Relaxed structures: amorphous Ge35Se48Te17

A learned potential made each cell by melting and quenching, and DFT then relaxed it at 0 K.

A cell of the glass, with its volume free (Ge35Se48Te17), relaxed in r2SCAN+rVV10:
100
Lattice="14.5242 0 0 0 14.5242 0 0 0 14.5242" pbc="T T T"
Ge 14.4 2.496 0.07
Se 13.197 4.541 0.493
Te 3.769 2.619 0.827
Se 12.793 13.365 1.131
Se 9.75 6.308 1.173
Se 13.411 9.635 1.18
Ge 0.276 12.002 1.54
Se 2.691 9.744 1.952
Se 14.504 1.2 2.074
Te 3.758 13.429 2.166
Te 6.003 11.909 2.259
Se 9.512 0.133 2.411
Se 6.835 4.004 2.404
Se 1.599 6.518 2.388
Ge 14.309 5.037 2.54
Ge 0.652 8.688 2.645
Te 11.367 9.757 2.71
Ge 7.993 6.05 2.774
Se 6.531 7.943 2.977
Se 11.26 3.183 3.106
Te 1.121 3.044 3.472
Ge 7.624 13.644 3.467
Se 12.674 6.511 3.667
Se 6.044 0.777 4.051
Ge 9.667 1.76 4.149
Ge 7.437 2.694 4.297
Te 2.523 12.431 4.501
Ge 11.105 4.964 4.639
Se 4.204 5.356 4.765
Ge 12.568 10.99 4.818
Se 9.063 6.078 4.895
Se 0.184 9.407 4.875
Se 8.834 12.089 4.876
Se 13.665 14.128 4.866
Ge 5.333 7.474 4.99
Se 3.746 9.172 5.304
Ge 4.909 11.375 5.534
Ge 12.678 1.786 5.813
Ge 13.217 7.56 6.117
Te 10.878 9.326 6.181
Se 10.262 1.154 6.299
Se 3.743 1.394 6.364
Se 7.099 3.227 6.604
Ge 5.44 4.893 6.731
Ge 2.416 13.952 6.73
Te 1.441 6.348 6.816
Se 11.858 4.865 6.879
Se 6.468 7.009 7.045
Ge 14.442 13.733 7.027
Ge 8.48 12.453 7.193
Te 0.389 3.768 7.422
Se 7.348 10.425 7.68
Se 7.169 14.373 7.679
Te 14.389 11.31 7.9
Ge 2.701 2.737 8.042
Te 3.67 11.999 8.112
Se 10.675 12.795 8.097
Te 13.381 1.102 8.43
Ge 9.839 4.642 8.433
Ge 11.686 10.472 8.533
Se 4.256 4.421 8.738
Se 9.584 7.081 9.078
Ge 5.543 13.531 9.203
Ge 0.866 6.936 9.271
Se 13.246 8.109 9.587
Se 2.11 1.261 9.794
Se 2.62 8.41 9.931
Ge 7.39 10.412 10.059
Se 6.069 8.455 10.324
Ge 4.281 0.724 10.55
Te 11.793 4.263 10.518
Ge 11.399 6.853 10.518
Te 9.048 1.464 10.677
Ge 10.163 12.961 10.716
Se 1.241 5.156 10.832
Te 9.739 10.289 11.028
Se 6.529 12.392 11.051
Te 12.822 12.515 11.226
Se 5.385 2.639 11.467
Ge 2.41 7.002 11.841
Ge 9.626 3.656 11.987
Se 7.893 5.314 12.12
Ge 5.522 8.485 12.618
Se 3.664 14.14 12.563
Se 13.421 1.372 12.736
Se 11.189 7.474 12.843
Se 4.42 6.417 12.979
Se 4.255 10.457 13.035
Ge 8.904 0.931 13.24
Ge 5.015 1.372 13.44
Te 0.635 8.051 13.351
Ge 12.377 13.831 13.396
Ge 8.945 6.898 13.527
Se 9.984 13.402 13.647
Se 1.956 3.457 13.821
Se 1.08 11.998 13.762
Se 7.432 8.681 14.033
Ge 2.203 9.962 14.14
Se 9.988 2.829 14.182
Se 6.925 0.436 14.475

A cell of the glass, with its volume free (Ge35Se48Te17), relaxed in r2SCAN+rVV10:
100
Lattice="14.7183 0 0 0 14.7183 0 0 0 14.7183" pbc="T T T"
Te 11.43 10.127 0.012
Se 9.82 13.678 0.088
Se 6.866 1.641 0.569
Se 1.744 10.122 0.682
Se 9.864 8.043 0.783
Se 6.072 9.152 0.808
Te 0.253 13.826 0.805
Ge 4.979 0.177 0.948
Se 14.689 6.579 1.081
Ge 4.692 7.186 1.172
Ge 8.043 14.499 1.446
Te 6.016 5.047 1.654
Se 6.213 13.011 1.779
Ge 1.776 2.568 1.861
Ge 8.348 6.273 2.234
Ge 11.498 11.173 2.604
Se 14.271 2.341 2.712
Te 3.231 0.644 2.818
Ge 1.506 6.248 2.836
Se 2.901 4.342 2.892
Se 3.241 7.923 2.983
Te 9.771 4.115 3.129
Se 9.153 11.047 3.359
Se 12.421 13.241 3.525
Te 9.087 0.431 3.725
Se 13.005 9.695 3.835
Se 1.331 12.462 3.987
Te 7.747 7.871 4.266
Se 4.793 10.805 4.511
Ge 13.869 11.739 4.632
Ge 14.448 3.494 4.795
Te 14.452 6.115 4.771
Ge 8.672 12.836 4.82
Te 6.193 3.691 5.059
Ge 11.219 5.405 5.06
Ge 6.255 12.498 5.437
Ge 8.741 2.972 5.526
Ge 2.65 11.213 5.512
Se 12.19 2.841 5.61
Se 1.561 9.079 5.632
Ge 7.099 5.971 5.842
Se 5.084 14.531 5.907
Se 1.296 2.446 6.214
Se 9.882 13.137 6.833
Se 13.729 11.851 7.026
Te 9.35 5.323 7.057
Se 12.753 8.158 7.297
Ge 14.634 9.644 7.291
Se 2.259 6.04 7.371
Se 5.735 7.208 7.375
Se 2.625 12.021 7.747
Ge 10.966 10.216 7.804
Se 6.471 11.726 7.767
Ge 4.622 13.271 7.872
Ge 12.612 2.746 8.031
Ge 1.177 4.044 8.008
Se 4.894 3.286 8.274
Se 8.712 9.185 8.284
Ge 4.333 5.602 8.399
Se 13.692 4.79 8.489
Se 13.692 0.784 8.818
Se 7.641 0.732 8.897
Ge 8.467 13.037 8.933
Se 10.474 2.747 8.97
Se 0.807 9.271 9.391
Ge 13.337 8.166 9.806
Se 1.992 2.962 9.942
Se 4.105 14.353 9.874
Se 7.849 4.396 10.039
Te 5.073 9.447 10.045
Ge 7.547 8.621 10.282
Te 11.926 10.582 10.369
Ge 5.582 3.868 10.483
Ge 6.211 0.391 10.699
Ge 0.002 1.888 10.687
Se 4.414 5.9 10.775
Ge 10.998 1.851 11.147
Ge 8.199 6.412 11.192
Te 10.778 6.508 11.157
Se 10.974 14.175 11.15
Se 1.005 14.645 11.584
Te 2.41 11.797 11.696
Se 5.314 2.161 12.063
Se 7.111 13.475 12.203
Te 13.015 3.004 12.285
Ge 10.876 8.962 12.258
Se 8.418 9.762 12.368
Se 9.125 2.204 12.585
Se 0.108 8.479 12.617
Te 4.457 10.225 12.635
Ge 9.177 14.554 12.695
Se 7.186 6.093 13.34
Ge 0.684 10.708 13.329
Te 13.473 12.482 13.685
Se 3.928 14.056 13.727
Ge 1.762 0.377 13.797
Se 3.348 6.649 14.011
Se 1.887 2.735 14.208
Ge 7.848 8.197 14.219
Ge 1.413 7.933 14.519

A cell of the glass, with its volume free (Ge35Se48Te17), relaxed in r2SCAN+rVV10:
100
Lattice="14.4856 0 0 0 14.4856 0 0 0 14.4856" pbc="T T T"
Se 9.832 0.781 0.211
Se 7.32 3.041 0.357
Se 8.621 9.046 0.375
Se 13.055 7.112 0.732
Ge 11.701 11.171 0.748
Ge 11.684 5.216 0.909
Te 2.649 8.676 1.446
Ge 0.463 3.589 1.52
Te 2.027 12.458 1.563
Ge 3.489 1.187 1.838
Se 12.815 13.058 1.849
Te 0.903 1.08 2.085
Se 9.595 5.592 2.062
Te 5.825 6.402 2.063
Ge 10.786 14.23 2.12
Se 12.651 3.45 2.175
Te 8.985 12.387 2.283
Ge 9.269 7.934 2.424
Te 4.421 13.35 2.53
Se 4.452 3.182 2.698
Se 6.227 10.416 2.789
Ge 14.121 6.949 2.867
Te 1.645 5.309 3.046
Te 0.525 9.382 3.047
Se 7.156 0.507 3.269
Se 10.997 9.311 3.312
Ge 7.008 8.257 3.483
Se 10.778 1.266 3.983
Ge 5.822 2.138 4.366
Se 12.695 6.028 4.547
Ge 8.901 0.144 4.922
Se 7.073 4.113 4.866
Te 9.572 12.077 4.965
Ge 5.505 10.609 5.051
Ge 11.692 8.033 5.213
Se 3.112 10.495 5.242
Te 0.331 13.312 5.455
Se 3.99 1.3 5.671
Se 6.258 8.441 5.767
Se 13.404 9.368 6.177
Se 6.364 12.494 6.222
Se 0.089 2.932 6.31
Se 9.678 7.7 6.449
Se 10.79 3.962 6.517
Ge 8.478 3.427 6.655
Ge 2.427 12.377 6.697
Ge 4.468 13.785 6.896
Se 8.214 1.071 7.019
Ge 14.307 0.717 7.187
Se 3.747 4.127 7.381
Se 1.766 7.641 7.644
Te 11.949 10.881 7.632
Ge 3.554 9.336 7.666
Ge 10.599 5.969 7.821
Se 12.131 0.329 8.049
Ge 1.696 3.122 8.058
Se 7.415 4.679 8.37
Se 1.64 0.812 8.745
Se 2.125 11.174 8.666
Ge 2.914 5.93 8.75
Se 12.538 6.835 8.864
Se 9.646 12.543 8.942
Te 5.007 0.208 9.267
Ge 11.613 9.005 9.441
Se 6.046 10.623 9.476
Se 9.292 5.223 9.654
Se 1.191 4.674 9.827
Ge 8.163 14.36 9.922
Se 4.813 6.587 10.096
Ge 8.263 11.069 10.209
Ge 12.559 0.269 10.45
Te 9.191 8.682 10.395
Se 13.22 2.636 10.508
Se 14.34 13.069 10.651
Ge 5.221 12.467 10.818
Se 5.983 2.9 11.34
Se 13.108 9.251 11.291
Te 9.469 1.856 11.398
Ge 3.417 3 12.047
Ge 13.187 11.501 11.982
Se 1.615 7.601 12.097
Ge 3.862 7.021 12.218
Te 7.598 12.7 12.207
Te 3.137 11.514 12.256
Ge 11.212 0.258 12.705
Se 7.744 6.176 12.678
Ge 13.227 3.032 12.841
Se 11.018 12.248 12.793
Ge 7.335 1.246 13.115
Ge 6.383 4.323 13.177
Se 11.264 4.389 13.203
Se 5.073 8.782 13.329
Ge 1.783 13.594 13.525
Ge 1.805 9.603 13.594
Te 4 0.849 13.743
Se 0.669 4.177 13.665
Se 4.075 5.005 13.684
Se 13.283 0.884 13.821
Se 14.159 10.929 14.121
Ge 6.827 7.524 14.41

A cell of the glass, with its volume free (Ge35Se48Te17), relaxed in r2SCAN+rVV10:
100
Lattice="14.3928 0 0 0 14.3928 0 0 0 14.3928" pbc="T T T"
Te 0.574 12.078 0.183
Se 0.247 5.05 0.443
Ge 11.322 14.321 0.366
Se 8.732 2.261 0.66
Se 6.737 13.113 0.676
Te 2.572 8.353 0.778
Ge 8.704 11.77 1.082
Se 6.385 6.37 1.203
Ge 4.365 0.185 1.536
Te 1.987 1.855 1.454
Ge 12.828 12.566 1.598
Se 12.496 1.754 1.68
Se 10.8 5.361 1.705
Se 12.096 10.243 1.809
Ge 7.897 0.404 1.953
Ge 10.56 2.991 1.99
Ge 1.153 6.385 2.133
Te 8.333 9.538 2.397
Se 9.868 13.457 2.46
Se 3.419 12.667 2.637
Se 3.614 9.13 3
Se 2.984 5.223 3.168
Te 13.6 7.374 3.548
Te 6.232 1.515 3.686
Se 13.508 13.336 3.79
Ge 7.964 4.834 4.126
Se 9.806 2.888 4.316
Ge 3.671 7.158 4.381
Te 7.351 11.185 4.352
Te 13.548 4.846 4.818
Ge 3.992 12.626 5.027
Se 5.919 7.452 5.093
Se 11.413 10.164 5.057
Se 9.669 6.491 5.162
Ge 13.289 11.634 5.396
Se 6.045 14.096 5.424
Ge 11.041 4.639 5.541
Se 0.852 10.272 5.525
Se 2.241 14.313 5.63
Ge 9.582 11.574 5.68
Se 10.292 13.83 5.663
Se 2.549 3.137 6.074
Se 2.099 7.358 6.138
Se 6.853 3.906 6.162
Se 13.387 1.885 6.265
Ge 6.229 5.993 6.983
Ge 2.497 5.262 7.188
Ge 0.806 2.699 7.634
Se 13.447 12.528 7.604
Se 10.647 3.991 7.824
Ge 0.927 11.077 7.764
Ge 8.897 11.008 7.937
Ge 2.807 14.293 7.9
Ge 11.745 1.879 8.011
Te 6.307 11.234 7.967
Ge 10.152 14.318 7.962
Se 8.05 0.938 8.23
Te 11.797 7.9 8.194
Se 4.901 0.732 8.55
Se 4.415 5.622 8.519
Ge 9.296 8.618 8.502
Se 0.661 4.845 8.665
Se 7.595 6.946 8.709
Se 2.882 12.023 8.68
Se 1.16 1.002 9.248
Se 0.483 9.126 9.177
Se 10.188 12.382 9.415
Ge 4.443 2.692 10.027
Se 4.332 8.585 10.046
Se 12.655 1.657 10.201
Se 6.771 3.704 10.154
Ge 8.258 1.877 10.4
Te 6.345 12.162 10.569
Ge 11.542 8.169 10.742
Se 9.253 8.716 10.912
Ge 2.129 8.918 10.89
Te 10.595 2.786 11.307
Ge 4.823 10.328 11.577
Te 13.037 9.971 11.941
Te 1.774 3.213 12.05
Te 12.249 5.884 12.096
Se 7.536 0.506 12.197
Ge 5.323 1.51 12.179
Se 5.014 6.102 12.229
Se 1.554 7.023 12.239
Se 2.551 10.861 12.161
Se 8.573 4.913 12.568
Te 14.11 13.889 12.712
Te 3.84 13.87 13.09
Ge 1.726 1.038 13.365
Se 9.82 11.676 13.38
Se 5.979 9.703 13.596
Ge 6.44 4.895 13.701
Ge 13.946 7.361 13.716
Ge 10.275 5.967 13.887
Ge 11.369 9.961 13.973
Ge 5.017 7.601 14.075
Se 9.647 8.258 14.074
Se 5.427 2.828 14.317
Ge 2.829 4.14 14.374

A cell of the glass, with its volume free (Ge35Se48Te17), relaxed in r2SCAN+rVV10:
100
Lattice="14.5112 0 0 0 14.5112 0 0 0 14.5112" pbc="T T T"
Ge 5.812 13.767 0.385
Se 13.997 10.073 0.603
Ge 8.33 11.019 0.716
Ge 0.418 4.339 0.86
Se 5.265 5.941 1.021
Se 12.579 3.998 1.255
Te 7.552 2.393 1.502
Ge 0.158 0.567 1.593
Ge 11.843 10.016 1.583
Se 1.612 13.194 1.629
Ge 5.885 8.192 1.684
Te 1.359 6.575 1.793
Te 1.611 2.598 2.328
Se 3.878 9.243 2.388
Te 11.379 7.699 2.651
Te 5.725 13.058 2.927
Se 11.239 11.795 3.056
Se 13.1 0.162 3.292
Te 8.86 11.002 3.295
Te 7.52 7.98 3.724
Se 5.741 2.338 3.947
Te 6.656 5.315 4.194
Te 0.363 5.84 4.231
Se 9.153 14.475 4.286
Se 11.127 3.454 4.352
Ge 13.284 7.863 4.425
Se 14.484 9.93 4.39
Ge 4.916 10.127 4.411
Ge 6.818 0.375 4.494
Ge 3.669 14.48 4.456
Ge 13.413 2.22 4.692
Te 2.602 11.833 4.838
Ge 10.157 1.729 5.516
Se 3.554 8.483 6.206
Se 5.398 13.948 6.247
Se 12.085 0.523 6.424
Se 2.063 1.453 6.488
Ge 6.624 5.74 6.719
Ge 13.795 10.004 6.694
Se 12.764 7.847 6.764
Se 2.343 5.281 6.939
Ge 3.046 10.708 7.128
Se 8.665 2.42 7.21
Se 12.455 11.853 7.195
Se 8.871 6.238 7.385
Ge 5.354 7.684 7.601
Se 8.508 12.906 7.57
Se 6.684 9.639 7.655
Ge 0.941 13.978 7.719
Se 5.852 3.792 7.812
Ge 4.158 1.262 7.981
Ge 1.117 3.316 8.115
Se 12.075 3.808 8.152
Se 10.192 9.558 8.377
Se 1.034 10.392 8.351
Ge 8.716 0.524 8.628
Ge 12.305 1.476 8.629
Ge 3.852 4.786 8.609
Ge 4.466 11.723 8.935
Ge 6.81 12.68 9.272
Ge 11.191 11.604 9.365
Ge 8.191 9.583 9.547
Se 14.312 0.796 9.621
Te 3.016 13.813 9.622
Se 4.631 6.793 9.747
Ge 8.928 6.14 9.755
Se 11.288 6.811 9.889
Se 6.792 0.45 10.033
Se 2.913 3.113 9.964
Se 0.17 5.899 10.004
Se 10.612 0.616 10.063
Ge 12.548 4.799 10.236
Ge 2.464 8.322 10.178
Se 8.405 4.037 10.636
Se 7.821 7.79 11.043
Te 4.25 10.166 10.976
Se 7.857 11.412 11.022
Te 13.022 10.057 11.068
Se 11.953 3.393 12.023
Ge 11.146 8.25 12.083
Ge 0.582 6.116 12.335
Se 1.148 12.1 12.336
Te 2.335 7.878 12.868
Se 2.769 1.005 13.043
Ge 8.323 4.316 13.049
Se 1.085 3.939 13.125
Te 5.916 5.363 13.163
Ge 13.572 11.534 13.245
Se 13.056 7.006 13.425
Se 9.039 2.236 13.795
Ge 11.806 4.989 13.785
Se 13.787 0.768 13.869
Se 4.429 12.128 13.911
Ge 2.42 13.419 13.894
Se 9.685 6.041 13.993
Te 11.998 13.5 13.97
Se 10.42 10.427 14.184
Se 8.051 13.172 14.239
Se 6.854 9.349 14.343
Te 5.192 1.724 14.503

A cell of the glass, with its volume free (Ge35Se48Te17), relaxed in r2SCAN+rVV10:
100
Lattice="14.5948 0 0 0 14.5948 0 0 0 14.5948" pbc="T T T"
Ge 8.638 4.986 0.104
Se 3.44 6.214 0.222
Te 12.342 1.631 0.342
Te 4.793 11.809 0.62
Ge 14.361 3.357 0.708
Se 0.907 10.814 0.698
Te 11.676 12.601 0.67
Te 8.333 10.467 0.812
Se 12.458 8.696 0.919
Ge 1.328 13.412 1.023
Ge 5.285 14.367 0.984
Te 7.855 0.291 1.063
Se 6.297 4.192 1.232
Ge 7.603 8.025 1.184
Se 13.703 5.457 1.573
Se 1.61 2.196 1.65
Se 9.38 6.607 1.773
Ge 4.789 5.952 2.222
Ge 13.706 10.269 2.598
Se 5.801 8.048 2.738
Te 9.936 3.458 2.808
Ge 11.603 1.49 2.913
Te 3.409 11.176 2.92
Se 4.361 0.467 3.053
Se 14.542 13.67 3.167
Ge 0.575 1.281 3.638
Se 0.64 8.511 3.602
Ge 8.084 14.478 3.655
Te 3.197 4.606 3.772
Te 10.833 9.213 3.823
Se 13.286 2.633 4.126
Te 10.656 13.976 4.082
Ge 4.656 12.999 4.222
Se 7.01 12.449 4.335
Se 7.475 5.336 4.639
Te 11.622 6.768 4.782
Ge 8.682 3.319 5.093
Se 7.293 1.418 5.337
Ge 13.87 7.884 5.392
Te 2.16 2.125 5.584
Se 9.62 10.385 5.751
Se 14.293 11.73 5.935
Te 3.648 5.622 6.272
Te 3.513 13.43 6.444
Ge 6.177 5.488 6.619
Se 2.808 9.344 6.635
Se 0.392 6.235 6.737
Se 10.348 3.533 6.828
Ge 13.432 9.773 6.938
Se 6.551 9.618 7.017
Se 13.109 1.899 7.635
Ge 11.19 10.587 7.56
Ge 1.602 11.717 7.564
Se 9.311 7.002 7.796
Ge 0.863 1.598 7.852
Ge 6.992 7.448 7.882
Se 6.788 3.772 8.132
Ge 1.449 7.894 8.067
Te 11.818 13.045 8.104
Ge 4.54 9.841 8.238
Ge 8.973 4.704 8.394
Se 7.983 13.834 8.929
Se 1.351 14.181 8.97
Se 14.435 9.278 9.083
Se 4.392 12.004 9.151
Se 12.647 5.593 9.313
Se 1.282 3.358 9.431
Ge 13.497 3.363 9.442
Se 2.771 6.64 9.599
Te 9.671 10.039 9.659
Ge 9.884 12.645 9.765
Ge 4.398 8.305 10.132
Se 6.526 7.316 10.222
Se 4.801 0.791 10.323
Se 9.073 4.534 10.763
Ge 6.768 14.152 10.907
Ge 11.395 4.781 11.165
Se 12.236 2.575 11.291
Ge 1.726 0.268 11.466
Ge 4.15 11.602 11.492
Se 5.221 4.219 11.808
Se 13.063 10.579 11.947
Se 10.275 13.473 11.936
Se 13.865 14.292 11.925
Se 3.91 9.317 12.204
Se 2.086 12.497 12.159
Ge 5.457 1.897 12.336
Se 7.716 1.186 12.411
Se 6.301 12.313 12.357
Te 9.369 9.679 12.938
Ge 11.171 11.543 12.996
Se 0.464 4.062 13.146
Se 11.504 6.145 13.104
Se 0.6 7.742 13.051
Se 7.143 6.946 13.582
Ge 13.815 5.993 13.836
Ge 5.365 5.284 13.9
Ge 13.919 9.579 13.922
Se 4.071 1.295 14.137
Ge 13.8 13.955 14.245
